Relaxed structures: Im-3m Nb(111) on P63/mmc BaAgSb(0001)

2 cells of Nb(111) on 2 of BaAgSb(0001), with [10-1] along [2-1-10]; the film is strained by +4.0% and +4.0% in the plane and −4.7% along its normal. The learned potential PET-MAD placed the film on the substrate, for up to three pairs of terminations. DFT then relaxed up to 6 Å on each side of the interface, with the rest of the substrate held and the rest of the film rigid, and the same atoms of each slab alone.

The interface (Ag10Ba10Nb26Sb10), relaxed in r2SCAN+rVV10:
56
Lattice="-2.422 4.1951 0 -7.2661 -4.1951 0 0 0 48" pbc="T T F"
Ba -0.118 -0.065 7.112
Ag -4.78 -2.76 8.939
Sb -7.265 -1.396 8.899
Sb -2.412 -1.391 9.138
Ag -2.467 1.372 9.179
Ba -4.873 -0.014 11.305
Ba -7.244 -4.181 11.359
Sb -4.844 -2.797 13.646
Ag -7.266 -1.398 13.646
Ag -2.422 -1.398 13.646
Sb -2.422 1.398 13.646
Ba -4.844 0 15.948
Ba 0 0 15.948
Ag -4.844 -2.797 18.25
Sb -7.266 -1.398 18.25
Sb -2.422 -1.398 18.25
Ag -2.422 1.398 18.25
Ba -4.844 0 20.552
Ba 0 0 20.552
Sb -4.844 -2.797 22.854
Ag -7.266 -1.398 22.854
Ag -2.422 -1.398 22.854
Sb -2.422 1.398 22.854
Ba -4.82 0.015 25.118
Ba -2.444 4.181 25.185
Sb -7.494 -1.532 27.299
Sb -2.288 -1.313 27.438
Ag -2.36 1.444 28.425
Ba -5.098 -0.137 28.795
Ag -9.08 0.35 28.964
Nb -7.495 -1.531 30.435
Nb -2.203 -1.264 30.404
Nb -4.821 -2.781 31.291
Nb -2.468 1.377 31.307
Nb -7.25 -4.183 31.99
Nb -4.867 -0.01 32.099
Nb -7.274 -1.401 33.011
Nb -2.423 -1.395 32.989
Nb -4.868 -2.808 33.903
Nb -2.391 1.42 33.964
Nb -7.258 -4.187 34.839
Nb -4.827 0.013 34.832
Nb -7.262 -1.393 35.7
Nb -2.418 -1.393 35.7
Nb -4.839 -2.79 36.615
Nb -2.417 1.405 36.615
Nb -7.261 -4.189 37.521
Nb -4.839 0.007 37.521
Nb -7.264 -1.391 38.393
Nb -2.42 -1.391 38.393
Nb -4.84 -2.791 39.425
Nb -2.418 1.404 39.425
Nb -7.259 -4.19 40.171
Nb -4.837 0.005 40.171
Nb -7.266 -1.388 40.85
Nb -2.422 -1.388 40.85

The strained slab of Im-3m Nb(111) alone (Nb26), relaxed in r2SCAN+rVV10:
26
Lattice="-2.422 4.1951 0 -7.2661 -4.1951 0 0 0 24" pbc="T T F"
Nb -7.279 -1.403 6.902
Nb -2.435 -1.403 6.902
Nb -4.862 -2.804 7.623
Nb -2.44 1.391 7.623
Nb -4.858 -0.005 8.323
Nb -0.014 -0.005 8.323
Nb -7.287 -1.408 9.342
Nb -2.443 -1.408 9.342
Nb -4.862 -2.804 10.26
Nb -2.44 1.391 10.26
Nb -4.852 -0.002 11.145
Nb -0.008 -0.002 11.145
Nb -7.283 -1.406 12.003
Nb -2.439 -1.406 12.003
Nb -4.86 -2.803 12.918
Nb -2.438 1.392 12.918
Nb -4.86 -0.007 13.825
Nb -0.016 -0.007 13.825
Nb -7.284 -1.405 14.696
Nb -2.441 -1.405 14.696
Nb -4.861 -2.804 15.728
Nb -2.439 1.391 15.728
Nb -4.858 -0.008 16.474
Nb -0.014 -0.008 16.474
Nb -7.287 -1.401 17.153
Nb -2.443 -1.401 17.153
